Crystal record: LaPt3Ge (P4mm)

This crystal was built from YPt3Ge (P4mm; itself a constructed crystal) by replacing Y by Sc, then replacing Sc by La.

How was it computed?
Structure relaxed by PBEsol in our DFT code. Relaxed separately: the hybrid HSE06 (our DFT code), the machine-learned potential PET-OMat-S and r2SCAN (our DFT code).

Computing times, on virtual CPUs of a shared AMD EPYC server
Method | k-points | One run
PBEsol (our DFT code) | 10×10×7 | 36 s on 1 CPU
r2SCAN (our DFT code) | 10×10×7 | 38 s on 1 CPU
OFR2 (VASP) | 10×10×7 | not given
HSE06 (our DFT code) | 8×8×6 | 66 s on 4 CPUs
HISS (our DFT code) | 8×8×6 | 68 s on 4 CPUs
PET-OMat-S | n/a | under 1 s on 1 CPU
One run is the wall time to compute the 5-atom cell from scratch, at fixed geometry with those k-points, plus any analysis of its bands, orbitals and charges, which differs between methods.

HSE06 tends to make a metal's bands too wide and its moments too large, so a GGA is often nearer to measurement. The density of states is a broadened average over interpolated bands, and can be 20% or more from the value at the Fermi level itself.

Where are the atoms?
The crystal is tetragonal (P4mm). Its primitive cell in JSON:
{"lattice_angstrom": [[4.1024, 0.0, 0.0], [0.0, 4.1024, 0.0], [0.0, 0.0, 5.6096]], "species": ["Ge", "La", "Pt", "Pt", "Pt"], "fractional": [[0.5, 0.5, 0.6769], [0.0, 0.0, 0.9577], [0.5, 0.5, 0.1014], [0.5, 0.0, 0.4328], [0.0, 0.5, 0.4328]]}

What does the calculation predict?
Property | PBEsol | HSE06 | PET-OMat-S | r2SCAN
Formation energy (eV/atom) | −0.927 | −1.092 | −0.946 | −1.017
Volume per atom (Å³) | 18.88 | 19.25 | 19.70 | 19.36
Bulk modulus (GPa) | 148 | 137 | 129 | 139
Density of states at E_F (states/eV per atom) | 0.56 | 0.51 | n/a | 0.55
Shear modulus (GPa) | 61 | 57 | 48 | 55
Debye temperature from elasticity (K) | 261 | 254 | 235 | 250
Highest phonon at Γ (cm⁻¹) | 286 | 285 | 276 | 279

It has no band gap in PBEsol. It has none in HSE06 or HISS either.

What is known of its stability?
At 0 K, PBEsol finds no imaginary vibration at the zone centre.